Relaxed point defects in Ba2Si5N8 (Pmn21)

Each is one defect in a periodic cell, named by the atoms that it adds and removes. Nearby atoms may have rearranged, and its site needn't be the most stable one. Unless it was free, the lattice is the bulk crystal's, which may come from another functional.

One interstitial Co atom (Ba16CoN64Si40, atomic moments summing to 1 μB), relaxed in r2SCAN:
121
Lattice="0 6.9675 -9.3863 0 6.9675 9.3863 11.567 6.9675 0" pbc="T T T"
N 5.772 11.005 -8.467
Si 7.213 11.579 -7.615
N 10.048 13.289 -7.549
N 2.954 8.315 -6.201
Ba 0.001 7.995 -5.973
N 4.359 10.82 -5.988
N 7.198 10.822 -5.994
N 10.122 10.891 -5.971
Ba 5.805 7.969 -5.932
Si 8.656 9.909 -5.56
Si 2.927 9.847 -5.548
Si 5.776 11.146 -4.954
Si 0.001 4.256 -4.932
Ba 2.909 6.137 -4.668
Ba 8.659 13.105 -4.668
N 0.001 5.805 -4.388
N 5.793 12.705 -4.379
N 2.901 9.856 -3.766
N 8.669 9.884 -3.784
N 0 2.98 -3.733
N 0.001 9.89 -3.726
N 5.779 9.918 -3.714
Si 0 6.615 -2.894
Si 5.794 6.594 -2.901
Si 1.45 9.305 -2.914
Si 4.337 9.299 -2.904
Si 7.231 9.307 -2.92
Si 10.113 9.309 -2.934
Si 5.774 13.561 -2.901
Si 10.118 16.273 -2.914
N 1.381 7.627 -2.786
N 4.421 7.621 -2.802
N 7.167 7.626 -2.845
N 7.147 14.589 -2.802
N 10.187 14.594 -2.787
N 0 5.549 -1.54
N 5.8 5.57 -1.515
N 0 12.545 -1.529
N 5.767 12.537 -1.515
N 1.476 3.098 -1.32
N 1.463 10.081 -1.298
N 4.315 10.066 -1.288
N 7.245 10.072 -1.305
N 10.092 10.065 -1.32
N 7.253 17.034 -1.288
N 10.105 17.049 -1.298
Ba 2.896 5.925 -1.226
Ba 2.89 12.912 -1.249
Ba 8.672 12.892 -1.226
Si 0 4.014 -0.89
Si 0.001 11.014 -0.869
Si 5.781 11.003 -0.864
Si 2.896 2.775 -0.27
Si 2.884 9.748 -0.263
Si 8.672 9.742 -0.27
Si 8.684 16.716 -0.263
Ba 0.001 7.772 -0.065
Ba 0.001 0.848 -0.019
Ba 5.777 7.806 0.002
Ba 5.791 14.774 0.002
N 2.863 8.186 0.309
N 8.66 8.184 0.306
N 2.908 15.151 0.306
N 8.705 15.154 0.309
N 0.001 3.963 0.881
N 0.001 11.016 0.934
N 5.796 11.005 0.919
N 2.881 3.989 0.978
N 2.892 10.969 0.985
N 8.687 10.957 0.978
N 8.676 17.937 0.985
Si 1.4 4.56 1.795
Si 4.324 4.608 1.776
N 1.518 6.262 1.826
N 7.286 6.287 1.847
Si 2.883 7.33 1.783
Si 8.652 7.322 1.78
Si 10.168 11.528 1.795
Si 1.453 11.617 1.773
Si 4.355 11.579 1.771
Si 7.244 11.575 1.776
N 10.051 13.23 1.826
N 1.521 13.289 1.837
N 4.282 13.255 1.846
Si 2.916 14.29 1.78
Si 8.685 14.298 1.783
Si 10.116 18.585 1.773
N 4.248 6.294 1.85
N 7.32 13.262 1.851
Co 0.001 6.135 3.172
N 8.615 8.315 3.185
N 2.87 8.378 3.155
Ba 0.001 8.534 3.179
N 8.7 15.345 3.155
N 1.457 3.746 3.392
N 10.111 10.714 3.392
N 4.37 10.822 3.392
N 7.209 10.819 3.398
N 1.446 10.891 3.415
Ba 5.764 7.969 3.454
Si 8.641 9.848 3.838
Si 2.912 9.909 3.827
Si 0.001 4.119 4.372
Si 5.792 11.147 4.433
Ba 2.856 6.132 4.684
Ba 8.713 13.1 4.684
N 0.001 5.673 5.034
N 5.775 12.705 5.008
N 2.899 9.884 5.603
N 8.666 9.856 5.62
N 5.789 9.918 5.672
Si 0.001 6.619 6.472
N 4.401 7.626 6.541
Si 1.455 9.309 6.452
Si 4.337 9.307 6.466
Si 7.231 9.299 6.483
N 1.375 7.633 6.557
N 10.193 14.601 6.556
N 4.323 10.072 8.082
Ba 8.678 12.913 8.137
Si 5.787 11.003 8.522

One interstitial Co atom (Ba16CoN64Si40, charge +2, atomic moments summing to 2.7 μB), loosely relaxed in r2SCAN:
121
Lattice="0 6.9675 -9.3863 0 6.9675 9.3863 11.567 6.9675 0" pbc="T T T"
N 5.771 11.021 -8.457
Si 7.212 11.587 -7.6
N 10.043 13.295 -7.55
N 2.912 8.345 -6.208
N 4.342 10.827 -5.978
N 7.19 10.82 -5.984
N 10.127 10.895 -5.964
Ba 11.561 14.943 -5.982
Ba 5.779 7.995 -5.927
Si 2.908 9.865 -5.535
Si 8.647 9.92 -5.542
Si 5.769 11.151 -4.941
Si 11.561 11.247 -4.91
Ba 2.909 6.15 -4.674
Ba 8.645 13.117 -4.673
N 5.777 12.714 -4.375
N 11.562 12.79 -4.378
N 2.883 9.868 -3.757
N 8.658 9.893 -3.772
N 5.765 9.925 -3.704
N 11.561 9.943 -3.744
N 11.561 16.848 -3.671
Si 5.783 6.6 -2.894
Si 1.459 9.294 -2.882
Si 4.328 9.303 -2.893
Si 7.217 9.313 -2.914
Si 10.104 9.304 -2.941
Si 5.772 13.567 -2.894
Si 11.561 13.581 -2.881
Si 10.095 16.261 -2.882
N 1.375 7.622 -2.76
N 4.407 7.624 -2.804
N 7.156 7.632 -2.833
N 7.148 14.592 -2.804
N 10.18 14.59 -2.761
N 11.56 19.487 -1.592
N 5.798 5.569 -1.512
N 5.756 12.537 -1.512
N 11.561 12.517 -1.523
N 1.465 3.085 -1.318
Ba 2.912 5.917 -1.251
N 1.456 10.072 -1.277
N 4.302 10.056 -1.269
N 7.231 10.073 -1.301
N 10.09 10.053 -1.318
Ba 8.643 12.884 -1.251
N 7.253 17.024 -1.269
N 10.099 17.039 -1.277
Ba 2.882 12.904 -1.234
Si 5.767 11.004 -0.856
Si 11.561 10.975 -0.898
Si 11.561 17.979 -0.874
Si 2.901 2.758 -0.29
Si 8.654 9.726 -0.29
Si 2.872 9.741 -0.24
Si 8.682 16.709 -0.24
Ba 11.561 14.766 -0.091
Ba 5.773 7.804 0.01
Ba 11.561 7.789 -0.034
Ba 5.783 14.771 0.01
N 2.808 8.171 0.333
N 8.65 8.179 0.303
N 2.905 15.146 0.302
N 8.746 15.138 0.333
N 5.784 11.021 0.929
N 11.561 10.953 0.899
N 11.561 17.991 0.935
N 2.899 3.979 0.963
N 8.656 10.947 0.963
N 2.886 10.967 1.001
N 8.669 17.934 1.001
Si 1.455 4.489 1.756
Si 4.333 4.612 1.788
Si 2.869 7.343 1.812
Si 8.651 7.333 1.783
Si 10.101 11.456 1.757
Si 1.447 11.627 1.775
Si 4.344 11.588 1.786
Si 7.222 11.579 1.788
N 1.512 13.295 1.836
Si 2.904 14.301 1.783
Si 8.686 14.311 1.812
Si 10.108 18.595 1.774
N 1.504 6.213 1.932
N 4.212 6.294 1.883
N 7.285 6.297 1.876
N 10.052 13.181 1.932
N 4.27 13.265 1.875
N 7.343 13.262 1.884
Co 11.561 13.119 3.09
Ba 11.561 15.62 3.112
N 8.644 8.345 3.179
N 2.814 8.382 3.179
N 8.742 15.35 3.179
N 1.403 3.782 3.395
N 10.152 10.749 3.395
N 4.365 10.821 3.403
N 7.213 10.826 3.408
N 1.428 10.894 3.422
Ba 5.778 7.996 3.459
Si 2.908 9.92 3.844
Si 8.647 9.865 3.851
Si 5.786 11.151 4.445
Si 11.561 11.021 4.461
Ba 2.922 6.144 4.722
Ba 8.632 13.113 4.721
N 11.561 12.66 4.945
N 5.778 12.714 5.011
N 2.897 9.893 5.614
N 8.672 9.868 5.629
N 5.79 9.925 5.682
Si 1.451 9.304 6.445
Si 11.561 13.591 6.441
N 1.371 7.624 6.52
Si 4.338 9.313 6.472
Si 7.227 9.303 6.493
N 10.183 14.591 6.519
N 4.399 7.632 6.552
N 4.324 10.073 8.085
Ba 8.673 12.905 8.153
Si 5.787 11.004 8.531
